Relaxed surfaces of Si3SbAs2 (C2/m)

Miller indices refer to the conventional cell with roughly a = 17.0 Å, b = 3.7 Å, c = 9.9 Å, beta = 109.0°. A slab's termination, or an adsorbate's site, needn't be the most stable one. Unless it was free, the lattice is the bulk crystal's, which may come from another functional.

A (20-1) slab (8 As, 4 Sb and 12 Si atoms), relaxed in r2SCAN+D4:
24
Lattice="3.7735 0 0 1.8868 10.8776 0 0 0 26.7491" pbc="T T F"
Sb 3.774 8.341 7.158
As 3.774 0.956 8.009
As 1.887 4.899 7.963
Si 1.887 7.219 8.462
Si 3.774 10.474 8.637
Si 3.774 4.51 9.414
Si 3.774 2.254 10.03
Si 1.887 7.188 10.787
Si 3.774 10.412 10.962
As 3.774 5.835 11.418
As 1.887 1.848 11.478
Sb 1.887 9.303 12.277
Sb 1.887 4.231 14.473
As 3.774 0.808 15.272
As 3.774 7.699 15.331
Si 3.774 3.122 15.787
Si 1.887 6.346 15.962
Si 1.887 0.403 16.719
Si 3.774 9.024 17.335
Si 3.774 3.06 18.112
Si 1.887 6.315 18.287
As 1.887 1.7 18.74
As 1.887 8.635 18.787
Sb 3.774 5.193 19.591
